Relaxed structures: Im-3m Ta(111) on R-3m RbDyS2(0001)

3 cells of Ta(111) on 4 of RbDyS2(0001), with [11-2] along [1-210]; the film is strained by +0.2% and +0.2% in the plane and −0.1% along its normal. The learned potential PET-MAD placed the film on the substrate, for up to three pairs of terminations. DFT then relaxed up to 6 Å on each side of the interface, with the rest of the substrate held and the rest of the film rigid, and the same atoms of each slab alone.

The interface (Dy12Rb12S24Ta39), relaxed in r2SCAN+rVV10:
87
Lattice="-8.0826 0 0 4.0413 -6.9997 0 0 0 50.4" pbc="T T F"
Rb -2.047 -3.515 7.064
Rb -4.067 -0.015 7.064
S -4.039 -4.662 9.139
S -0.011 -4.671 9.114
S -6.06 -1.163 9.139
S -2.032 -1.171 9.114
Dy -2.044 -5.844 10.617
Dy 2.032 -5.827 10.575
Dy -4.064 -2.344 10.617
Dy 0.011 -2.327 10.575
S 0.011 -6.99 12.084
S -2.01 -3.49 12.084
S 2.004 -3.507 12.082
S -0.017 -0.007 12.082
Rb -4.041 -4.667 14.393
Rb 0 -4.667 14.393
Rb -6.062 -1.167 14.393
Rb -2.021 -1.167 14.393
S -2.021 -5.833 16.726
S 2.021 -5.833 16.726
S -4.041 -2.333 16.726
S 0 -2.333 16.726
Dy -2.021 -3.5 18.197
Dy 2.021 -3.5 18.197
Dy -4.041 0 18.197
Dy 0 0 18.197
S -4.041 -4.667 19.669
S 0 -4.667 19.669
S -6.062 -1.167 19.669
S -2.021 -1.167 19.669
Rb -2.021 -5.833 22.002
Rb 2.021 -5.833 22.002
Rb -4.041 -2.333 22.002
Rb 0 -2.333 22.002
S -4.027 -6.995 24.323
S -6.05 -3.491 24.326
S -2.028 -3.507 24.32
S -4.053 -0.008 24.325
Dy -4.055 -4.677 25.827
Dy 0.015 -4.656 25.796
Dy -6.083 -1.175 25.836
Dy -2.005 -1.159 25.791
S 2.019 -5.837 27.239
S -2.014 -5.824 27.267
S -4.037 -2.332 27.264
S -0.015 -2.337 27.258
Rb -4.007 0 29.335
Rb -2.036 -3.485 29.399
Ta -5.059 -3.11 32.523
Ta -0.943 -0.754 32.53
Ta -0.967 -5.485 32.59
Ta -3.661 -5.423 33.262
Ta 0.368 -3.114 33.251
Ta -3.652 -0.796 33.262
Ta 1.741 -5.43 34.021
Ta -2.303 -3.091 34.023
Ta -6.353 -0.767 34.015
Ta -0.972 -5.449 35.144
Ta -5.013 -3.118 35.118
Ta -0.971 -0.781 35.119
Ta -3.669 -5.453 36.031
Ta 0.376 -3.118 36.033
Ta -3.665 -0.792 36.031
Ta 1.714 -5.471 36.946
Ta -6.371 -0.805 36.947
Ta -2.328 -3.136 36.951
Ta -0.985 -5.478 37.9
Ta -5.026 -3.144 37.9
Ta -0.985 -0.811 37.9
Ta -3.678 -5.478 38.854
Ta 0.364 -3.144 38.854
Ta -3.678 -0.811 38.854
Ta 1.712 -5.479 39.813
Ta -2.329 -3.145 39.813
Ta -6.371 -0.812 39.813
Ta -0.98 -5.478 40.712
Ta -5.021 -3.144 40.712
Ta -0.98 -0.811 40.712
Ta -3.671 -5.481 41.823
Ta 0.37 -3.148 41.823
Ta -3.671 -0.815 41.823
Ta 1.717 -5.484 42.563
Ta -2.325 -3.151 42.563
Ta -6.366 -0.818 42.563
Ta -0.978 -5.48 43.304
Ta -5.02 -3.147 43.304
Ta -0.978 -0.813 43.304

The strained slab of Im-3m Ta(111) alone (Ta39), relaxed in r2SCAN+rVV10:
39
Lattice="-8.0826 0 0 4.0413 -6.9997 0 0 0 24" pbc="T T F"
Ta -0.966 -5.441 6.632
Ta -5.007 -3.108 6.632
Ta -0.966 -0.775 6.632
Ta -3.653 -5.43 7.358
Ta 0.388 -3.097 7.358
Ta -3.653 -0.763 7.358
Ta 1.744 -5.415 8.12
Ta -2.297 -3.082 8.12
Ta -6.338 -0.749 8.12
Ta -0.96 -5.434 9.215
Ta -5.002 -3.101 9.215
Ta -0.96 -0.767 9.215
Ta -3.656 -5.437 10.126
Ta 0.386 -3.103 10.126
Ta -3.656 -0.77 10.126
Ta 1.725 -5.451 11.043
Ta -2.316 -3.117 11.043
Ta -6.357 -0.784 11.043
Ta -0.972 -5.455 11.996
Ta -5.013 -3.122 11.996
Ta -0.972 -0.789 11.996
Ta -3.664 -5.456 12.95
Ta 0.377 -3.122 12.95
Ta -3.664 -0.789 12.95
Ta 1.726 -5.456 13.908
Ta -2.316 -3.123 13.908
Ta -6.357 -0.79 13.908
Ta -0.966 -5.455 14.808
Ta -5.008 -3.122 14.808
Ta -0.967 -0.789 14.808
Ta -3.658 -5.459 15.918
Ta 0.384 -3.126 15.918
Ta -3.658 -0.792 15.918
Ta 1.73 -5.462 16.659
Ta -2.311 -3.129 16.659
Ta -6.352 -0.795 16.659
Ta -0.965 -5.458 17.4
Ta -5.006 -3.124 17.4
Ta -0.965 -0.791 17.4
